Relaxed structures from a DFT study of these cases:
- W on In's site with added H near the interface of amorphous Al2O3 on amorphous In3GaZn2O8
- W on In's site near the interface of amorphous Al2O3 on amorphous In3GaZn2O8

They can include metastable forms and reference structures, such as a clean host or a free molecule. Learned potentials proposed many of the starting structures, and made any amorphous part.

A periodic cell (Al52Ga10In29O158WZn20, charge +1, net moment 2 μB), relaxed in r2SCAN:
270
Lattice="11 0 0 0 11 0 0 0 26.1985" pbc="T T T"
O 7.541 9.479 0.249
O 0.336 10.068 0.212
In 8.235 3.529 0.406
In 2.557 3.754 0.646
O 5.539 7.158 0.611
Zn 6.939 0.243 0.817
Zn 3.599 0.344 0.782
O 9.221 5.196 1.008
Ga 5.729 5.274 1.051
In 3.469 7.46 1.113
In 9.398 9.113 1.085
O 5.976 3.202 1.152
O 1.318 7.735 1.168
O 3.853 5.223 1.424
In 0.091 6.031 1.428
Zn 0.048 2.443 1.625
O 9.182 2.251 1.712
O 3.275 9.676 1.742
O 3.293 2.046 1.914
Zn 1.339 9.718 1.964
O 1.037 3.997 2.279
O 5.844 0.126 2.432
O 9.444 7.504 2.422
O 0.861 0.805 2.55
O 8.852 10.535 2.568
Zn 8.452 5.748 2.712
In 5.332 2.136 2.795
O 6.52 5.636 2.764
O 3.943 7.267 3.178
Zn 4.122 5.196 3.425
Ga 10.326 0.12 3.493
Ga 2.33 1.554 3.467
Zn 8.87 2.756 3.53
O 0.569 6.525 3.633
O 0.238 9.46 3.64
In 4.285 9.467 3.576
O 7.166 1.993 3.938
O 9.435 4.531 4.02
Ga 10.198 7.751 4.13
In 7.263 10.714 4.13
O 4.695 3.526 4.219
O 6.159 8.933 4.205
O 3.511 0.367 4.283
In 0.641 4.45 4.329
Zn 2.314 7.134 4.297
O 10.054 1.528 4.601
In 6.407 6.901 4.579
O 2.654 5.304 4.841
O 1.769 2.588 4.891
O 8.542 7.146 5.031
O 2.957 8.721 5.237
Zn 1.194 9.514 5.365
In 6.309 2.894 5.624
O 8.818 10.193 5.588
O 6.832 5.011 5.708
O 6.294 0.512 5.939
O 10.857 8.123 5.92
Zn 4.266 0.525 6.045
In 8.947 5.031 6.059
In 3.147 3.885 6.18
O 0.092 4.842 6.334
O 5.204 6.983 6.327
In 9.161 1.08 6.457
Zn 1.188 1.58 6.51
O 4.516 2.386 6.645
O 8.129 2.976 6.767
In 8.875 8.437 6.839
O 1.28 10.652 6.876
Zn 0.386 6.577 7.07
In 3.867 8.259 7.139
Zn 5.853 5.492 7.344
O 10.645 1.882 7.566
O 4.307 10.315 7.647
O 2.115 2.85 7.738
O 9.351 6.465 7.675
O 1.798 7.756 7.905
In 6.432 10.81 7.927
O 7.178 8.829 8.018
O 4.169 4.732 8.118
Ga 0.938 9.47 8.21
O 8.335 0.59 8.372
In 3.972 2.572 8.722
O 10.185 9.169 8.81
O 5.911 1.681 8.935
In 7.761 2.771 8.859
O 6.811 4.865 8.995
In 0.376 3.04 9.077
Zn 8.656 5.598 9.249
O 4.395 8.045 9.309
O 9.446 3.854 9.7
O 1.836 9.674 9.847
In 3.957 10.156 9.827
Zn 2.257 7.53 9.852
In 6.548 8.19 9.886
In 9.272 0.062 10.133
O 3.227 1.12 10.097
In 4.87 5.186 10.077
Ga 10.142 8.034 10.341
O 10.812 1.396 10.434
O 1.864 3.676 10.409
O 8.447 7.201 10.433
O 6.011 10.19 10.451
Zn 1.421 0.443 10.641
O 0.525 6.874 10.626
O 4.65 3.248 10.751
Zn 5.967 1.688 10.946
O 7.937 1.659 10.874
O 3.25 6.372 11.139
O 5.861 6.532 11.377
O 9.884 9.516 11.51
Ga 3.026 2.637 11.582
In 9.249 2.919 11.828
In 1.429 5.239 11.818
O 3.644 9.305 12.031
Zn 7.889 6.348 12.153
W 4.409 7.509 12.336
O 2.093 1.104 12.41
O 10.868 3.937 12.438
O 7.949 4.507 12.577
O 5.236 1.261 12.704
Zn 5.675 10.425 12.665
O 5.967 8.538 12.803
O 2.873 3.98 12.86
O 9.972 1.387 13.304
Ga 9.917 8.997 13.288
O 8.622 7.65 13.429
In 2.303 9.799 13.516
Ga 0.772 1.495 13.622
O 0.662 8.429 13.684
O 0.888 5.707 13.943
O 3.681 7.174 13.89
Ga 5.875 2.069 14.212
O 5.672 3.914 14.246
Al 10.959 4.248 14.152
Al 7.531 4.213 14.271
Zn 3.82 4.424 14.387
O 7.684 2.414 14.482
In 7.119 8.495 14.616
O 6.418 10.466 14.626
O 1.171 0.023 14.683
O 0.929 2.915 14.756
O 9.406 9.909 14.83
Al 0.732 7.124 14.898
O 9.43 4.515 14.99
In 9.128 1.066 15.224
O 7.276 5.721 15.33
O 3.005 9.299 15.491
O 10.191 7.254 15.802
O 5.234 1.548 15.92
Al 3.647 7.611 15.928
O 5.594 7.673 15.937
O 4.041 5.752 15.952
Al 8.963 5.959 15.951
O 1.933 6.877 16.13
Al 6.156 0.05 16.263
O 3.009 3.515 16.282
Al 9.759 8.95 16.314
Al 1.835 10.483 16.29
Al 5.771 5.824 16.385
Al 1.226 2.628 16.521
O 8.075 8.439 16.63
O 10.388 2.054 16.695
Al 2.358 5.182 16.693
O 7.827 0.373 16.798
O 2.078 1.125 16.875
O 0.292 9.673 16.941
Al 4.538 2.849 16.96
O 0.637 4.325 17.02
O 5.749 4.154 17.206
Al 9.773 3.567 17.409
O 5.476 9.832 17.353
O 8.873 5.144 17.515
Al 6.529 8.262 17.496
O 8.041 2.862 17.841
O 3.815 7.771 17.849
O 6.597 6.406 17.958
Al 7.26 4.43 18.121
O 2.596 10.213 18.134
Al 7.906 1.206 18.358
O 2.523 5.323 18.442
Al 4.106 9.41 18.379
O 4.204 2.029 18.459
Al 2.533 1.13 18.707
Al 0.822 9.613 18.68
O 1.423 2.588 18.771
Al 2.697 6.969 18.974
Al 1.09 4.385 19.093
O 6.455 0.59 19.169
O 10.196 3.499 19.192
O 1.316 8.003 19.176
O 6.795 8.554 19.244
O 10.139 9.104 19.282
O 9.331 0.876 19.364
O 0.015 5.767 19.443
O 0.821 0.219 19.529
Al 10.885 1.852 19.526
Al 7.188 6.815 19.694
O 7.487 4.753 19.866
Al 10.641 7.449 19.923
Al 5.065 1.551 19.976
Al 9.415 5.051 19.97
O 8.899 6.825 20.035
O 4.511 9.368 20.149
Al 6.36 10.001 20.315
Al 9.453 10.355 20.279
O 3.339 0.871 20.385
O 3.421 6.792 20.56
O 1.817 4.324 20.896
O 5.911 6.403 20.872
O 5.902 2.844 20.966
O 7.95 10.227 21.087
O 0.436 1.912 21.257
Al 6.109 4.647 21.328
Al 4.811 7.77 21.329
O 5.545 0.379 21.394
Al 0.945 0.202 21.468
O 2.055 9.828 21.54
Al 3.772 10.488 21.501
O 9.817 4.649 21.643
O 0.124 7.441 21.634
Al 2.92 5.506 21.652
O 10.402 10.418 21.737
O 6.151 8.802 21.969
Al 1.348 3.108 22.092
O 4.339 4.58 22.202
Al 6.488 1.688 22.315
Al 1.674 8.169 22.403
Al 0.086 5.77 22.543
O 3.6 8.298 22.591
O 8.15 2.293 22.693
Al 7.531 9.586 22.68
O 7.159 4.862 22.828
O 1.866 6.316 22.809
O 2.742 2.419 22.997
Al 8.789 4.092 22.979
O 0.62 4.057 23.338
O 3.954 10.924 23.305
O 0.996 0.429 23.428
Al 10.43 10.014 23.44
Al 4.117 3.408 23.516
O 8.957 8.911 23.484
O 6.997 0.092 23.575
O 5.562 2.396 23.689
O 9.796 5.894 23.786
Al 2.625 0.872 23.889
O 0.719 8.816 23.868
O 4.972 6.444 24.046
Al 6.516 5.768 24.234
Al 4.106 7.908 24.223
Al 8.526 1.517 24.274
Al 9.213 7.386 24.434
Al 5.381 10.804 24.364
O 9.813 0.332 24.576
O 9.317 3.361 24.603
O 7.514 7.122 24.844
O 5.349 9.098 24.823
Al 0.044 3.861 24.972
O 3.979 3.394 25.297
Al 0.508 0.612 25.38
O 2.78 8.038 25.354
O 2.325 0.623 25.565
Al 5.66 2.592 25.595
O 6.557 4.607 25.57
Al 0.988 8.408 25.634
O 7.435 1.791 25.66
O 5.161 0.771 25.838
O 10.232 7.771 25.812
Al 6.514 8.217 25.836
O 0.437 2.341 25.863
O 0.996 4.963 25.971

A periodic cell (Al52Ga10In29O158WZn20, charge +2, net moment 1 μB), relaxed in r2SCAN:
270
Lattice="11 0 0 0 11 0 0 0 26.1985" pbc="T T T"
O 0.349 10.126 0.208
In 8.297 3.513 0.315
O 7.516 9.461 0.258
In 2.53 3.766 0.611
O 5.569 7.113 0.61
Zn 3.552 0.392 0.767
Zn 6.886 0.208 0.855
O 9.226 5.203 0.998
Ga 5.73 5.231 1.062
In 3.491 7.451 1.088
In 9.378 9.153 1.111
O 5.958 3.188 1.173
O 1.341 7.774 1.196
O 3.846 5.214 1.425
In 0.08 6.079 1.408
Zn 0.029 2.51 1.58
O 9.166 2.281 1.726
O 3.263 9.711 1.709
O 3.286 2.072 1.932
Zn 1.327 9.756 1.956
O 1.027 4.03 2.286
O 5.813 0.122 2.493
O 0.842 0.848 2.534
O 9.373 7.537 2.453
O 8.796 10.579 2.571
Zn 8.429 5.75 2.678
In 5.311 2.155 2.83
O 6.5 5.627 2.799
O 3.958 7.289 3.155
Ga 10.294 0.19 3.44
Zn 4.108 5.215 3.414
Ga 2.309 1.575 3.465
Zn 8.814 2.795 3.526
In 4.304 9.528 3.505
O 0.51 6.551 3.625
O 0.177 9.506 3.628
O 7.132 2 3.992
O 9.395 4.561 4.032
Ga 10.15 7.786 4.142
Zn 2.267 7.159 4.157
In 7.246 10.719 4.182
O 3.49 0.392 4.302
O 4.677 3.563 4.261
In 0.607 4.472 4.32
O 6.118 8.943 4.267
O 10.023 1.562 4.591
In 6.397 6.906 4.595
O 2.632 5.361 4.844
O 1.745 2.606 4.892
O 8.519 7.182 5.091
O 2.873 8.761 5.099
Zn 1.126 9.584 5.337
O 8.801 10.212 5.625
In 6.293 2.9 5.685
O 6.802 5.037 5.762
O 10.856 8.161 5.941
O 6.249 0.493 5.984
Zn 4.249 0.494 6.079
In 3.152 3.887 6.117
In 8.928 5.07 6.069
O 0.068 4.865 6.326
O 5.232 7.039 6.404
In 9.182 1.116 6.456
Zn 1.232 1.59 6.529
O 4.47 2.37 6.641
O 8.157 3.01 6.767
In 3.773 8.294 6.918
In 8.868 8.469 6.885
O 1.412 10.642 6.889
Zn 0.385 6.6 7.045
Zn 5.855 5.521 7.414
O 10.699 1.788 7.614
O 2.109 2.93 7.715
O 9.38 6.502 7.708
O 4.312 10.171 7.702
O 1.888 7.763 7.922
In 6.433 10.846 7.985
O 4.204 4.768 8.192
O 7.265 8.885 8.167
Ga 1.007 9.492 8.233
O 8.357 0.624 8.351
In 3.961 2.622 8.728
O 5.944 1.81 8.837
O 10.251 9.192 8.826
In 7.796 2.814 8.872
O 6.859 4.89 9.043
In 0.406 3.044 9.081
Zn 8.688 5.623 9.272
O 9.499 3.874 9.688
Zn 2.172 7.494 9.899
O 1.877 9.611 9.895
In 3.995 10.149 9.905
O 3.225 1.088 10.004
In 9.336 0.105 10.074
O 4.709 8.089 10.073
In 4.955 5.128 10.169
In 6.785 8.497 10.157
O 6.085 10.507 10.267
O 10.872 1.393 10.446
O 1.9 3.673 10.406
Ga 10.139 8.05 10.354
O 8.448 7.206 10.495
O 0.461 6.837 10.617
Zn 1.482 0.446 10.659
O 7.994 1.668 10.837
O 4.67 3.172 10.766
Zn 6.008 1.562 10.888
O 3.2 6.365 11.122
O 9.812 9.532 11.492
Ga 3.055 2.656 11.608
O 5.8 6.228 11.737
In 1.443 5.218 11.835
In 9.288 2.881 11.852
W 4.488 7.566 12.144
O 3.751 9.532 12.111
Zn 7.868 6.286 12.196
O 2.131 1.169 12.391
O 10.916 3.888 12.448
O 6.158 8.606 12.452
O 8.017 4.454 12.59
O 5.291 1.291 12.709
Zn 5.522 10.432 12.844
O 2.904 4.008 12.867
O 10.01 1.358 13.31
Ga 9.901 9.016 13.281
O 8.641 7.627 13.421
Ga 0.817 1.488 13.624
O 0.641 8.409 13.647
In 2.334 9.697 13.557
O 3.76 7.402 13.768
O 0.875 5.698 13.928
Ga 5.898 2.104 14.212
Al 10.972 4.226 14.163
O 5.727 3.935 14.267
Al 7.585 4.2 14.287
Zn 3.896 4.5 14.329
O 7.715 2.396 14.493
In 7.11 8.419 14.57
O 6.321 10.335 14.651
O 1.205 10.993 14.651
O 0.933 2.897 14.778
O 9.399 9.91 14.821
Al 0.719 7.114 14.879
O 9.443 4.508 14.998
In 9.165 1.068 15.24
O 7.301 5.741 15.313
O 3.015 9.308 15.53
O 10.198 7.253 15.801
O 5.245 1.537 15.901
O 4.056 5.767 15.87
Al 3.661 7.621 15.886
O 5.606 7.669 15.913
Al 8.977 5.958 15.964
O 1.948 6.874 16.081
Al 6.14 0.024 16.26
O 3.011 3.519 16.294
Al 9.751 8.948 16.307
Al 1.831 10.482 16.288
Al 5.783 5.818 16.363
Al 1.239 2.631 16.549
O 8.073 8.426 16.608
O 10.393 2.046 16.723
Al 2.364 5.182 16.664
O 7.814 0.359 16.778
O 2.083 1.116 16.866
Al 4.536 2.841 16.944
O 0.282 9.678 16.934
O 0.627 4.33 17.026
O 5.746 4.154 17.192
Al 9.772 3.561 17.429
O 5.476 9.819 17.366
O 8.868 5.133 17.516
Al 6.537 8.258 17.488
O 8.036 2.848 17.842
O 3.821 7.758 17.824
O 6.597 6.401 17.946
Al 7.257 4.419 18.12
O 2.59 10.203 18.139
Al 7.903 1.187 18.346
O 4.205 2.007 18.438
O 2.523 5.327 18.413
Al 4.1 9.394 18.375
Al 2.532 1.111 18.699
O 1.417 2.577 18.747
Al 0.816 9.601 18.675
Al 2.704 6.965 18.954
Al 1.102 4.381 19.083
O 6.459 0.57 19.179
O 10.186 3.49 19.216
O 1.315 7.987 19.162
O 6.811 8.545 19.24
O 10.141 9.091 19.288
O 9.325 0.858 19.36
O 0.819 0.21 19.527
Al 10.881 1.839 19.516
O 0.019 5.745 19.485
Al 7.196 6.807 19.685
O 7.485 4.738 19.868
Al 10.647 7.437 19.934
Al 5.056 1.524 19.951
Al 9.416 5.039 20.013
O 8.903 6.811 20.044
O 4.517 9.353 20.146
Al 6.369 9.981 20.319
Al 9.451 10.341 20.284
O 3.348 0.847 20.375
O 3.439 6.78 20.534
O 5.882 2.834 20.938
O 1.85 4.3 20.863
O 5.92 6.395 20.865
O 7.954 10.207 21.106
O 0.439 1.907 21.249
Al 6.093 4.643 21.309
Al 4.815 7.759 21.312
O 5.54 0.358 21.409
Al 0.94 0.196 21.462
O 2.052 9.824 21.549
Al 3.77 10.464 21.509
Al 2.938 5.492 21.622
O 0.133 7.434 21.643
O 9.762 4.668 21.719
O 10.402 10.407 21.741
O 6.158 8.776 21.965
Al 1.379 3.095 22.07
O 4.349 4.568 22.193
Al 6.423 1.697 22.271
Al 1.684 8.16 22.407
Al 0.132 5.769 22.565
O 3.617 8.297 22.581
O 8.114 2.161 22.689
Al 7.552 9.514 22.68
O 7.147 4.789 22.815
O 1.915 6.321 22.782
Al 8.709 3.891 22.911
O 2.768 2.393 22.964
O 0.686 4.067 23.304
O 3.944 10.9 23.329
O 0.981 0.427 23.436
Al 10.457 9.999 23.445
Al 4.118 3.398 23.512
O 8.989 8.873 23.491
O 7.015 -0.001 23.641
O 5.559 2.367 23.687
Al 2.615 0.873 23.886
O 0.739 8.807 23.884
O 10.096 5.955 23.978
O 5.009 6.422 24.046
Al 8.349 1.25 24.243
Al 6.546 5.721 24.23
Al 4.113 7.87 24.209
Al 5.363 10.757 24.391
Al 9.285 7.38 24.484
O 9.789 0.295 24.575
O 9.28 3.482 24.557
O 7.567 7.069 24.835
O 5.354 9.051 24.829
Al 10.979 4.063 24.904
O 3.983 3.391 25.292
Al 0.467 0.701 25.364
O 2.792 8.027 25.352
O 2.291 0.743 25.569
Al 5.659 2.588 25.609
O 6.555 4.559 25.57
O 7.424 1.757 25.669
Al 1.003 8.445 25.654
O 0.358 2.448 25.82
Al 6.538 8.165 25.819
O 5.154 0.749 25.854
O 10.239 7.829 25.893
O 1.025 5.029 25.979

A periodic cell (Al52Ga10In29O158WZn20, charge +1, net moment 2 μB), relaxed in r2SCAN:
270
Lattice="11 0 0 0 11 0 0 0 26.1985" pbc="T T T"
O 7.522 9.482 0.243
O 0.321 10.072 0.205
In 8.236 3.53 0.393
In 2.546 3.761 0.642
O 5.541 7.157 0.615
Zn 6.921 0.24 0.833
Zn 3.576 0.368 0.766
O 9.196 5.21 1.006
Ga 5.722 5.271 1.056
In 3.463 7.46 1.089
In 9.376 9.117 1.082
O 5.964 3.199 1.165
O 1.307 7.737 1.166
O 3.843 5.226 1.421
In 0.068 6.036 1.409
Zn 0.036 2.457 1.62
O 9.169 2.271 1.73
O 3.251 9.691 1.71
O 3.281 2.054 1.922
Zn 1.318 9.724 1.959
O 1.021 4.012 2.276
O 9.394 7.523 2.434
O 5.822 0.126 2.456
O 0.848 0.812 2.546
O 8.811 10.553 2.556
Zn 8.428 5.755 2.708
In 5.315 2.148 2.821
O 6.495 5.638 2.784
O 3.937 7.283 3.154
Zn 4.126 5.221 3.424
Ga 10.293 0.145 3.464
Ga 2.317 1.554 3.472
Zn 8.829 2.775 3.543
In 4.296 9.507 3.514
O 0.516 6.528 3.617
O 0.192 9.474 3.632
O 7.137 1.991 3.981
O 9.403 4.548 4.029
Ga 10.161 7.766 4.138
O 4.686 3.557 4.243
Zn 2.264 7.148 4.188
O 6.128 8.934 4.234
In 7.247 10.713 4.164
O 3.513 0.383 4.293
In 0.618 4.456 4.327
O 10.036 1.543 4.588
In 6.402 6.904 4.606
O 2.637 5.344 4.839
O 1.755 2.597 4.89
O 8.527 7.168 5.069
O 2.878 8.754 5.114
Zn 1.125 9.564 5.359
O 8.818 10.202 5.6
In 6.29 2.891 5.678
O 6.804 5.029 5.755
O 10.858 8.136 5.936
O 6.255 0.482 5.974
Zn 4.251 0.483 6.084
In 3.153 3.9 6.149
In 8.931 5.05 6.073
O 0.074 4.855 6.327
O 5.23 7.033 6.399
In 9.181 1.103 6.457
Zn 1.237 1.583 6.534
O 4.466 2.363 6.631
O 8.153 3 6.761
In 3.771 8.283 6.946
In 8.873 8.461 6.881
O 1.391 10.636 6.903
Zn 0.38 6.585 7.069
Zn 5.863 5.522 7.415
O 10.691 1.821 7.593
O 2.112 2.918 7.727
O 9.367 6.486 7.701
O 4.312 10.174 7.714
O 1.873 7.746 7.935
In 6.433 10.844 7.984
O 7.256 8.881 8.148
O 4.203 4.756 8.178
Ga 0.999 9.48 8.25
O 8.36 0.621 8.356
In 3.968 2.604 8.728
O 5.946 1.803 8.835
O 10.242 9.168 8.834
In 7.799 2.81 8.871
O 6.851 4.888 9.048
In 0.401 3.043 9.084
Zn 8.681 5.624 9.28
O 9.495 3.876 9.704
Zn 2.165 7.471 9.907
O 1.875 9.6 9.909
In 3.992 10.136 9.92
O 3.219 1.087 10.017
In 9.313 0.09 10.102
O 4.747 8.074 10.106
In 4.944 5.135 10.167
In 6.815 8.513 10.156
O 6.08 10.511 10.289
O 10.858 1.39 10.443
O 1.887 3.67 10.42
Ga 10.145 8.037 10.372
O 8.455 7.191 10.514
O 0.464 6.817 10.646
Zn 1.467 0.436 10.661
O 7.985 1.679 10.847
O 4.669 3.173 10.763
Zn 6.004 1.565 10.892
O 3.207 6.354 11.128
O 9.841 9.517 11.518
Ga 3.051 2.647 11.599
O 5.804 6.183 11.775
In 9.298 2.884 11.85
In 1.441 5.211 11.855
O 3.759 9.526 12.114
Zn 7.858 6.278 12.212
W 4.513 7.548 12.159
O 2.128 1.161 12.392
O 10.916 3.881 12.488
O 6.183 8.591 12.487
O 5.29 1.285 12.719
O 8.066 4.458 12.655
Zn 5.527 10.422 12.832
O 2.907 3.995 12.871
O 10.011 1.353 13.315
Ga 9.918 8.989 13.296
O 8.664 7.596 13.458
In 2.337 9.703 13.549
Ga 0.818 1.488 13.623
O 0.658 8.399 13.675
O 3.774 7.412 13.786
O 0.876 5.685 13.964
Ga 5.908 2.086 14.219
Al 10.973 4.216 14.204
O 5.738 3.919 14.286
Al 7.59 4.181 14.329
Zn 3.912 4.495 14.318
O 7.721 2.381 14.522
In 7.122 8.434 14.563
O 6.334 10.35 14.653
O 1.204 10.991 14.653
O 0.948 2.884 14.788
O 9.401 9.895 14.832
Al 0.731 7.109 14.902
O 9.469 4.467 15.121
In 9.185 1.052 15.243
O 7.315 5.716 15.348
O 3.03 9.319 15.53
O 10.218 7.25 15.835
O 5.256 1.536 15.917
O 4.065 5.766 15.861
Al 3.674 7.626 15.864
O 5.619 7.668 15.91
Al 8.975 5.982 16.009
O 1.968 6.883 16.095
Al 6.153 0.027 16.266
O 3.024 3.52 16.297
Al 9.761 8.947 16.321
Al 1.843 10.486 16.281
Al 5.784 5.82 16.369
Al 1.261 2.629 16.555
O 8.087 8.398 16.616
O 10.414 2.035 16.728
Al 2.383 5.185 16.658
O 7.832 0.348 16.782
O 2.11 1.116 16.862
Al 4.545 2.842 16.949
O 0.295 9.685 16.93
O 0.647 4.339 17.006
O 5.742 4.161 17.204
Al 9.78 3.587 17.356
O 5.486 9.818 17.364
Al 6.54 8.256 17.486
O 8.877 5.166 17.573
O 8.042 2.866 17.799
O 3.833 7.756 17.823
O 6.588 6.407 17.952
Al 7.254 4.425 18.123
O 2.6 10.209 18.143
Al 7.91 1.21 18.331
O 2.534 5.328 18.411
Al 4.106 9.393 18.366
O 4.214 2.021 18.45
Al 2.545 1.121 18.697
O 1.433 2.587 18.729
Al 0.827 9.614 18.667
Al 2.704 6.969 18.948
Al 1.095 4.391 19.059
O 6.463 0.597 19.158
O 10.203 3.503 19.157
O 1.32 8.002 19.157
O 6.806 8.554 19.238
O 9.327 0.877 19.346
O 10.14 9.106 19.264
O 0.027 5.771 19.435
O 0.82 0.223 19.509
Al 10.883 1.855 19.484
Al 7.188 6.815 19.688
O 7.474 4.746 19.866
Al 9.418 5.048 19.931
Al 10.641 7.45 19.907
Al 5.069 1.551 19.967
O 8.901 6.822 20.017
O 4.513 9.366 20.139
Al 6.362 10.003 20.299
Al 9.448 10.357 20.261
O 3.337 0.875 20.381
O 3.422 6.792 20.54
O 1.825 4.319 20.868
O 5.912 6.408 20.869
O 5.891 2.846 20.964
O 7.949 10.228 21.079
O 0.437 1.917 21.224
Al 6.106 4.65 21.321
Al 4.808 7.774 21.313
Al 0.941 0.207 21.441
O 5.544 0.378 21.384
O 2.052 9.832 21.53
Al 3.771 10.49 21.489
O 9.807 4.653 21.619
Al 2.917 5.506 21.63
O 0.116 7.451 21.62
O 10.4 10.42 21.718
O 6.144 8.805 21.967
Al 1.345 3.11 22.066
O 4.335 4.587 22.2
Al 6.477 1.692 22.308
Al 1.666 8.17 22.388
Al 0.075 5.773 22.518
O 3.593 8.291 22.58
O 8.14 2.292 22.686
Al 7.526 9.589 22.67
O 7.151 4.86 22.826
O 1.856 6.314 22.785
O 2.734 2.424 22.986
Al 8.784 4.09 22.959
O 0.608 4.053 23.315
O 3.948 10.925 23.297
O 0.983 0.433 23.412
Al 10.426 10.02 23.421
Al 4.109 3.411 23.511
O 8.953 8.915 23.475
O 6.992 0.094 23.574
O 5.553 2.395 23.688
O 9.795 5.899 23.771
Al 2.613 0.874 23.87
O 0.711 8.818 23.86
O 4.965 6.441 24.064
Al 6.511 5.762 24.233
Al 4.096 7.906 24.211
Al 8.505 1.507 24.265
Al 9.209 7.388 24.422
Al 5.373 10.806 24.362
O 9.803 0.332 24.563
O 9.306 3.368 24.592
O 7.51 7.119 24.837
O 5.335 9.098 24.82
Al 0.037 3.859 24.95
O 3.97 3.394 25.296
O 2.766 8.034 25.342
Al 0.492 0.617 25.366
O 2.309 0.634 25.548
Al 5.653 2.595 25.598
O 6.546 4.6 25.573
Al 0.974 8.413 25.627
O 7.428 1.791 25.663
O 5.155 0.771 25.841
O 10.221 7.769 25.812
Al 6.505 8.213 25.825
O 0.414 2.342 25.859
O 0.981 4.96 25.961
